Relaxed structures from a DFT study of the reaction GeH4(g) → GeH3* + H* (dissociative adsorption) at the two atoms of one dimer (bare Ge and bare Ge) on otherwise Cl-covered Ge(001)-2×1

They can include metastable forms and reference structures, such as a clean host or a free molecule. Learned potentials proposed many of the starting structures, and made any amorphous part.

A slab (Cl14Ge113H36), relaxed in r2SCAN+rVV10 with the first 64 atoms held:
163
Lattice="16.001 0 0 0 16.001 0 0 0 25" pbc="T T F"
H 2 0.829 6
H 6 0.829 6
H 10.001 0.829 6
H 14.001 0.829 6
H 2 3.171 6
H 6 3.171 6
H 10.001 3.171 6
H 14.001 3.171 6
H 2 4.829 6
H 6 4.829 6
H 10.001 4.829 6
H 14.001 4.829 6
H 2 7.171 6
H 6 7.171 6
H 10.001 7.171 6
H 14.001 7.171 6
H 2 8.83 6
H 6 8.83 6
H 10.001 8.83 6
H 14.001 8.83 6
H 2 11.172 6
H 6 11.172 6
H 10.001 11.172 6
H 14.001 11.172 6
H 2 12.83 6
H 6 12.83 6
H 10.001 12.83 6
H 14.001 12.83 6
H 2 15.172 6
H 6 15.172 6
H 10.001 15.172 6
H 14.001 15.172 6
Ge 2 2 7
Ge 6 2 7
Ge 10.001 2 7
Ge 14.001 2 7
Ge 2 6 7
Ge 6 6 7
Ge 10.001 6 7
Ge 14.001 6 7
Ge 2 10.001 7
Ge 6 10.001 7
Ge 10.001 10.001 7
Ge 14.001 10.001 7
Ge 2 14.001 7
Ge 6 14.001 7
Ge 10.001 14.001 7
Ge 14.001 14.001 7
Ge 0 2 8.414
Ge 4 2 8.414
Ge 8.001 2 8.414
Ge 12.001 2 8.414
Ge 0 6 8.414
Ge 4 6 8.414
Ge 8.001 6 8.414
Ge 12.001 6 8.414
Ge 0 10.001 8.414
Ge 4 10.001 8.414
Ge 8.001 10.001 8.414
Ge 12.001 10.001 8.414
Ge 0 14.001 8.414
Ge 4 14.001 8.414
Ge 8.001 14.001 8.414
Ge 12.001 14.001 8.414
Ge 4.03 0 9.824
Ge 7.977 0 9.824
Ge 12.029 0 9.823
Ge 15.974 0 9.821
Ge 4.027 4 9.823
Ge 7.979 4.001 9.825
Ge 12.028 4 9.825
Ge 15.963 4.002 9.827
Ge 4.023 8 9.819
Ge 7.977 8.001 9.816
Ge 12.035 8 9.821
Ge 15.967 8.001 9.82
Ge 4.027 12 9.823
Ge 7.979 12 9.825
Ge 12.027 12 9.825
Ge 15.963 11.999 9.827
Ge 10.002 8 11.147
Ge 2.001 0 11.159
Ge 10.004 0 11.166
Ge 1.996 3.998 11.155
Ge 10.004 4.002 11.169
Ge 1.995 8 11.152
Ge 1.996 12.003 11.155
Ge 10.003 11.998 11.171
Ge 6.004 0 11.31
Ge 14.004 0 11.308
Ge 6.004 3.998 11.306
Ge 13.992 4.014 11.324
Ge 6.001 8.001 11.293
Ge 14.005 8 11.315
Ge 6.004 12.003 11.307
Ge 13.992 11.986 11.324
Ge 2 2 12.535
Ge 10.006 2 12.543
Ge 1.991 6 12.527
Ge 10.036 6.014 12.535
Ge 1.99 10 12.527
Ge 10.035 9.986 12.538
Ge 2 14 12.535
Ge 10.006 14.001 12.543
Ge 6.006 2.001 12.767
Ge 13.998 2 12.762
Ge 6.002 6.008 12.751
Ge 13.957 6.015 12.79
Ge 6.002 9.993 12.751
Ge 13.956 9.986 12.79
Ge 6.005 14 12.767
Ge 13.998 14 12.762
Ge 0.087 2.001 14.077
Ge 3.913 1.999 14.076
Ge 8.092 2.003 14.088
Ge 11.919 2.01 14.088
Ge 0.075 6.001 14.067
Ge 3.91 5.997 14.061
Ge 8.096 6.006 14.056
Ge 11.885 6.171 14.146
Ge 11.885 9.831 14.147
Ge 0.075 10 14.067
Ge 3.909 10.005 14.06
Ge 8.094 9.994 14.059
Ge 0.087 14 14.076
Ge 3.913 14.002 14.077
Ge 8.092 13.999 14.087
Ge 11.919 13.991 14.089
Ge 8.998 8.001 15.164
Ge 0.738 0 15.33
Ge 3.258 0 15.332
Ge 8.749 0 15.339
Ge 11.273 0 15.34
Ge 0.737 4.005 15.327
Ge 3.259 4.003 15.323
Ge 8.79 4.015 15.299
Ge 11.311 4.066 15.28
Ge 0.736 8 15.321
Ge 3.26 8.002 15.304
Ge 11.31 11.936 15.281
Ge 0.737 11.995 15.327
Ge 3.259 11.999 15.323
Ge 8.788 11.986 15.3
Ge 11.486 8.001 15.859
H 7.968 7.991 16.683
Cl 4.012 4.022 17.345
Cl 8.062 4.1 17.342
Cl 11.982 4.057 17.338
Cl 4.059 8.003 17.322
Cl 15.99 8 17.345
Cl 8.06 11.905 17.342
Cl 11.978 11.945 17.34
Cl 4.011 11.981 17.345
Cl 0.004 -0.001 17.354
Cl 3.992 0.001 17.357
Cl 8.008 0 17.362
Cl 11.998 0.002 17.367
Cl 0.016 4.004 17.356
Cl 0.015 11.996 17.356
Ge 7.721 7.979 18.277
H 6.912 6.721 18.491
H 6.984 9.277 18.518
H 9.123 7.934 18.85

A slab (Cl14Ge113H36), relaxed in r2SCAN+rVV10 with the first 64 atoms held:
163
Lattice="16.001 0 0 0 16.001 0 0 0 25" pbc="T T F"
H 2 0.829 6
H 6 0.829 6
H 10.001 0.829 6
H 14.001 0.829 6
H 2 3.171 6
H 6 3.171 6
H 10.001 3.171 6
H 14.001 3.171 6
H 2 4.829 6
H 6 4.829 6
H 10.001 4.829 6
H 14.001 4.829 6
H 2 7.171 6
H 6 7.171 6
H 10.001 7.171 6
H 14.001 7.171 6
H 2 8.83 6
H 6 8.83 6
H 10.001 8.83 6
H 14.001 8.83 6
H 2 11.172 6
H 6 11.172 6
H 10.001 11.172 6
H 14.001 11.172 6
H 2 12.83 6
H 6 12.83 6
H 10.001 12.83 6
H 14.001 12.83 6
H 2 15.172 6
H 6 15.172 6
H 10.001 15.172 6
H 14.001 15.172 6
Ge 2 2 7
Ge 6 2 7
Ge 10.001 2 7
Ge 14.001 2 7
Ge 2 6 7
Ge 6 6 7
Ge 10.001 6 7
Ge 14.001 6 7
Ge 2 10.001 7
Ge 6 10.001 7
Ge 10.001 10.001 7
Ge 14.001 10.001 7
Ge 2 14.001 7
Ge 6 14.001 7
Ge 10.001 14.001 7
Ge 14.001 14.001 7
Ge 0 2 8.414
Ge 4 2 8.414
Ge 8.001 2 8.414
Ge 12.001 2 8.414
Ge 0 6 8.414
Ge 4 6 8.414
Ge 8.001 6 8.414
Ge 12.001 6 8.414
Ge 0 10.001 8.414
Ge 4 10.001 8.414
Ge 8.001 10.001 8.414
Ge 12.001 10.001 8.414
Ge 0 14.001 8.414
Ge 4 14.001 8.414
Ge 8.001 14.001 8.414
Ge 12.001 14.001 8.414
Ge 4.028 0 9.823
Ge 7.978 0 9.826
Ge 12.028 0 9.824
Ge 15.972 0 9.823
Ge 4.027 4.001 9.823
Ge 7.977 4.001 9.825
Ge 12.028 4 9.824
Ge 15.965 4.002 9.826
Ge 4.023 8 9.819
Ge 7.977 8.001 9.817
Ge 12.035 8 9.82
Ge 15.967 8.001 9.821
Ge 4.027 12 9.823
Ge 7.978 12 9.825
Ge 12.028 12.001 9.824
Ge 15.965 11.999 9.826
Ge 10.003 8 11.148
Ge 2 0 11.159
Ge 10.004 0 11.168
Ge 1.997 3.999 11.156
Ge 10.003 4.001 11.167
Ge 1.996 8 11.153
Ge 1.997 12.002 11.156
Ge 10.004 12 11.167
Ge 6.002 0 11.309
Ge 14 0 11.311
Ge 6.003 4 11.308
Ge 13.993 4.012 11.322
Ge 5.999 8 11.294
Ge 14.004 8 11.314
Ge 6.003 12.001 11.308
Ge 13.993 11.988 11.322
Ge 1.998 2 12.535
Ge 10.006 2.001 12.545
Ge 1.993 6 12.529
Ge 10.034 6.012 12.534
Ge 1.994 10 12.529
Ge 10.036 9.989 12.533
Ge 1.999 14 12.535
Ge 10.007 14 12.545
Ge 6.001 2.001 12.766
Ge 13.994 2.001 12.765
Ge 5.998 6.01 12.755
Ge 13.959 6.011 12.786
Ge 5.999 9.991 12.754
Ge 13.96 9.989 12.786
Ge 6.001 14.001 12.766
Ge 13.994 13.999 12.765
Ge 0.085 2 14.075
Ge 3.91 1.999 14.078
Ge 8.089 2.001 14.084
Ge 11.915 2.013 14.097
Ge 0.075 6.001 14.064
Ge 3.908 5.998 14.068
Ge 8.096 6.006 14.057
Ge 11.887 6.161 14.138
Ge 11.888 9.839 14.138
Ge 0.076 9.998 14.064
Ge 3.908 10.003 14.069
Ge 8.097 9.994 14.055
Ge 0.085 14 14.075
Ge 3.91 14.001 14.078
Ge 8.089 14 14.083
Ge 11.915 13.987 14.097
Ge 9.018 8.001 15.15
Ge 0.735 -0.001 15.33
Ge 3.256 0 15.334
Ge 8.744 -0.001 15.338
Ge 11.267 0 15.343
Ge 0.733 4.005 15.324
Ge 3.254 4.001 15.327
Ge 8.773 4.013 15.301
Ge 11.296 4.069 15.292
Ge 0.733 8 15.321
Ge 3.259 8 15.317
Ge 11.295 11.933 15.291
Ge 0.733 11.994 15.324
Ge 3.254 12 15.328
Ge 8.772 11.986 15.299
Ge 11.502 8.001 15.831
H 8.051 8.007 16.71
Cl 15.998 4.004 17.348
Cl 7.992 4.096 17.324
Cl 4.068 8 17.326
Cl 15.97 7.999 17.339
Cl 7.988 11.903 17.321
Cl 15.998 11.995 17.349
Cl 3.994 0.001 17.357
Cl 8.002 -0.001 17.36
Cl 11.987 0.001 17.372
Cl 15.997 -0.001 17.351
Cl 3.991 4.011 17.353
Cl 11.948 4.079 17.357
Cl 11.945 11.923 17.357
Cl 3.99 11.99 17.354
Ge 8.47 8.024 18.274
H 9.295 9.281 18.432
H 9.241 6.738 18.469
H 7.108 8.064 18.938

A slab (Cl14Ge113H36), relaxed in r2SCAN+rVV10 with the first 64 atoms held:
163
Lattice="16.001 0 0 0 16.001 0 0 0 25" pbc="T T F"
H 2 0.829 6
H 6 0.829 6
H 10.001 0.829 6
H 14.001 0.829 6
H 2 3.171 6
H 6 3.171 6
H 10.001 3.171 6
H 14.001 3.171 6
H 2 4.829 6
H 6 4.829 6
H 10.001 4.829 6
H 14.001 4.829 6
H 2 7.171 6
H 6 7.171 6
H 10.001 7.171 6
H 14.001 7.171 6
H 2 8.83 6
H 6 8.83 6
H 10.001 8.83 6
H 14.001 8.83 6
H 2 11.172 6
H 6 11.172 6
H 10.001 11.172 6
H 14.001 11.172 6
H 2 12.83 6
H 6 12.83 6
H 10.001 12.83 6
H 14.001 12.83 6
H 2 15.172 6
H 6 15.172 6
H 10.001 15.172 6
H 14.001 15.172 6
Ge 2 2 7
Ge 6 2 7
Ge 10.001 2 7
Ge 14.001 2 7
Ge 2 6 7
Ge 6 6 7
Ge 10.001 6 7
Ge 14.001 6 7
Ge 2 10.001 7
Ge 6 10.001 7
Ge 10.001 10.001 7
Ge 14.001 10.001 7
Ge 2 14.001 7
Ge 6 14.001 7
Ge 10.001 14.001 7
Ge 14.001 14.001 7
Ge 0 2 8.414
Ge 4 2 8.414
Ge 8.001 2 8.414
Ge 12.001 2 8.414
Ge 0 6 8.414
Ge 4 6 8.414
Ge 8.001 6 8.414
Ge 12.001 6 8.414
Ge 0 10.001 8.414
Ge 4 10.001 8.414
Ge 8.001 10.001 8.414
Ge 12.001 10.001 8.414
Ge 0 14.001 8.414
Ge 4 14.001 8.414
Ge 8.001 14.001 8.414
Ge 12.001 14.001 8.414
Ge 4.028 0 9.822
Ge 7.975 0 9.823
Ge 12.029 0 9.822
Ge 15.975 0 9.823
Ge 4.031 4.002 9.826
Ge 7.973 4 9.824
Ge 12.023 4 9.823
Ge 15.969 4.001 9.824
Ge 4.029 8 9.822
Ge 7.971 8.001 9.82
Ge 12.025 8 9.82
Ge 15.973 8.001 9.821
Ge 4.032 11.999 9.825
Ge 7.974 12.002 9.823
Ge 12.028 12.002 9.821
Ge 15.972 12 9.825
Ge 10.004 0.002 11.16
Ge 1.999 3.997 11.157
Ge 9.997 4.005 11.164
Ge 1.999 7.999 11.156
Ge 9.997 8 11.154
Ge 2.002 11.999 11.159
Ge 10.002 12.004 11.158
Ge 2.001 15.999 11.16
Ge 6.001 0 11.307
Ge 14.002 0 11.309
Ge 6.005 4.008 11.318
Ge 13.993 4.003 11.312
Ge 6 8.001 11.309
Ge 14 8 11.304
Ge 6.005 11.994 11.317
Ge 13.996 11.997 11.312
Ge 2.001 1.999 12.535
Ge 10.004 2.001 12.536
Ge 1.996 5.998 12.53
Ge 9.99 6.007 12.535
Ge 2.002 9.998 12.535
Ge 10.001 10.002 12.521
Ge 2.002 13.999 12.537
Ge 10.005 14.003 12.536
Ge 6.002 2 12.763
Ge 13.999 2 12.765
Ge 6.016 6.011 12.78
Ge 13.981 6.006 12.767
Ge 6.018 9.991 12.777
Ge 13.985 9.994 12.766
Ge 6.003 14.001 12.763
Ge 14.001 14 12.764
Ge 0.089 1.998 14.077
Ge 3.913 1.999 14.078
Ge 8.091 2.002 14.076
Ge 11.914 2.003 14.085
Ge 0.078 5.994 14.067
Ge 3.909 6 14.072
Ge 11.887 6.041 14.079
Ge 8.106 6.056 14.105
Ge 8.118 9.95 14.081
Ge 0.082 10.004 14.068
Ge 3.915 9.995 14.08
Ge 11.89 9.96 14.074
Ge 0.09 13.999 14.078
Ge 3.914 14 14.08
Ge 8.092 14.002 14.076
Ge 11.916 14 14.083
Ge 3.261 -0.001 15.334
Ge 8.739 0.001 15.334
Ge 11.261 0 15.337
Ge 0.738 4 15.331
Ge 3.26 4.001 15.329
Ge 8.739 4.014 15.309
Ge 11.26 4.021 15.31
Ge 0.718 7.998 15.315
Ge 3.236 7.994 15.325
Ge 0.74 11.997 15.332
Ge 3.263 11.996 15.331
Ge 8.745 11.985 15.298
Ge 11.264 11.98 15.305
Ge 0.74 15.999 15.333
Ge 11.233 8.003 15.385
Ge 8.728 8.011 15.459
H 11.824 8.007 16.798
Cl 4.006 4.004 17.349
Cl 11.977 4.076 17.346
Cl 15.953 7.998 17.33
Cl 11.976 11.923 17.342
Cl 8.055 12.002 17.347
Cl 0.001 -0.002 17.354
Cl 11.993 0 17.362
Cl 0.003 4.002 17.354
Cl 8.034 3.976 17.351
Cl 3.929 7.957 17.369
Cl 0.008 11.995 17.356
Cl 4.012 11.982 17.352
Cl 3.996 15.999 17.356
Cl 7.998 15.997 17.355
Ge 7.858 8.185 17.729
H 6.713 9.181 17.694
H 7.394 6.814 18.185
H 9.005 8.7 18.586

A slab (Cl14Ge113H36), relaxed in r2SCAN+rVV10 with the first 64 atoms held:
163
Lattice="16.001 0 0 0 16.001 0 0 0 25" pbc="T T F"
H 2 0.829 6
H 6 0.829 6
H 10.001 0.829 6
H 14.001 0.829 6
H 2 3.171 6
H 6 3.171 6
H 10.001 3.171 6
H 14.001 3.171 6
H 2 4.829 6
H 6 4.829 6
H 10.001 4.829 6
H 14.001 4.829 6
H 2 7.171 6
H 6 7.171 6
H 10.001 7.171 6
H 14.001 7.171 6
H 2 8.83 6
H 6 8.83 6
H 10.001 8.83 6
H 14.001 8.83 6
H 2 11.172 6
H 6 11.172 6
H 10.001 11.172 6
H 14.001 11.172 6
H 2 12.83 6
H 6 12.83 6
H 10.001 12.83 6
H 14.001 12.83 6
H 2 15.172 6
H 6 15.172 6
H 10.001 15.172 6
H 14.001 15.172 6
Ge 2 2 7
Ge 6 2 7
Ge 10.001 2 7
Ge 14.001 2 7
Ge 2 6 7
Ge 6 6 7
Ge 10.001 6 7
Ge 14.001 6 7
Ge 2 10.001 7
Ge 6 10.001 7
Ge 10.001 10.001 7
Ge 14.001 10.001 7
Ge 2 14.001 7
Ge 6 14.001 7
Ge 10.001 14.001 7
Ge 14.001 14.001 7
Ge 0 2 8.414
Ge 4 2 8.414
Ge 8.001 2 8.414
Ge 12.001 2 8.414
Ge 0 6 8.414
Ge 4 6 8.414
Ge 8.001 6 8.414
Ge 12.001 6 8.414
Ge 0 10.001 8.414
Ge 4 10.001 8.414
Ge 8.001 10.001 8.414
Ge 12.001 10.001 8.414
Ge 0 14.001 8.414
Ge 4 14.001 8.414
Ge 8.001 14.001 8.414
Ge 12.001 14.001 8.414
Ge 4.028 0 9.821
Ge 7.975 0 9.823
Ge 12.029 0 9.821
Ge 15.974 0 9.823
Ge 4.032 4.002 9.825
Ge 7.973 4 9.823
Ge 12.027 3.999 9.821
Ge 15.972 4.001 9.824
Ge 4.028 8.001 9.822
Ge 7.971 8.001 9.82
Ge 12.026 8.001 9.82
Ge 15.972 8.001 9.821
Ge 4.032 11.999 9.826
Ge 7.973 12.001 9.823
Ge 12.023 12 9.823
Ge 15.971 12.001 9.823
Ge 2.001 0.001 11.159
Ge 10.004 -0.001 11.161
Ge 2.002 4.001 11.159
Ge 10.001 3.998 11.157
Ge 2 8.001 11.156
Ge 9.997 8.001 11.154
Ge 2 12.003 11.157
Ge 9.996 11.997 11.164
Ge 5.999 0 11.307
Ge 14 0 11.31
Ge 6.006 4.008 11.317
Ge 13.997 4.002 11.309
Ge 5.999 8.001 11.31
Ge 13.999 8 11.304
Ge 6.006 11.992 11.319
Ge 13.995 11.999 11.309
Ge 2.002 2.002 12.536
Ge 10.006 2 12.536
Ge 2.002 6.002 12.533
Ge 10.002 6 12.521
Ge 1.998 10.002 12.531
Ge 9.99 9.995 12.536
Ge 2.001 14.002 12.535
Ge 10.004 14 12.536
Ge 6.001 2 12.762
Ge 13.999 2.001 12.766
Ge 6.017 6.012 12.778
Ge 13.987 6.003 12.763
Ge 6.017 9.988 12.783
Ge 13.984 9.998 12.763
Ge 6.001 14.001 12.763
Ge 13.998 14 12.765
Ge 0.089 2.001 14.077
Ge 3.913 2.001 14.08
Ge 8.09 1.999 14.072
Ge 11.913 2.004 14.088
Ge 0.082 5.996 14.066
Ge 3.914 6.005 14.079
Ge 11.894 6.035 14.07
Ge 8.118 6.052 14.083
Ge 8.108 9.944 14.111
Ge 0.079 10.005 14.066
Ge 3.909 10.001 14.075
Ge 11.892 9.966 14.072
Ge 0.088 14.001 14.076
Ge 3.912 14.001 14.079
Ge 8.09 14.001 14.074
Ge 11.912 13.997 14.087
Ge 0.739 0 15.332
Ge 3.26 0.001 15.334
Ge 8.738 0 15.333
Ge 11.26 0 15.337
Ge 0.737 4.002 15.33
Ge 3.26 4.004 15.332
Ge 8.733 4.016 15.297
Ge 11.255 4.023 15.312
Ge 0.717 8 15.315
Ge 3.237 8.005 15.325
Ge 0.735 11.999 15.329
Ge 3.257 12 15.331
Ge 8.734 11.988 15.309
Ge 11.257 11.979 15.314
Ge 11.25 8.001 15.367
Ge 8.749 7.988 15.457
H 11.837 7.997 16.782
Cl 7.984 4.017 17.326
Cl 15.951 8.001 17.33
Cl 7.996 12.022 17.339
Cl 3.994 0.002 17.356
Cl 7.999 0.008 17.354
Cl 11.989 0 17.363
Cl 15.999 0.001 17.351
Cl 0.001 4.005 17.353
Cl 3.994 4.016 17.356
Cl 11.959 4.088 17.352
Cl 3.938 8.03 17.366
Cl 11.971 11.92 17.351
Cl 0 11.998 17.352
Cl 3.992 12 17.355
Ge 8.149 7.811 17.809
H 6.747 7.245 17.939
H 9.186 6.863 18.393
H 8.267 9.193 18.427
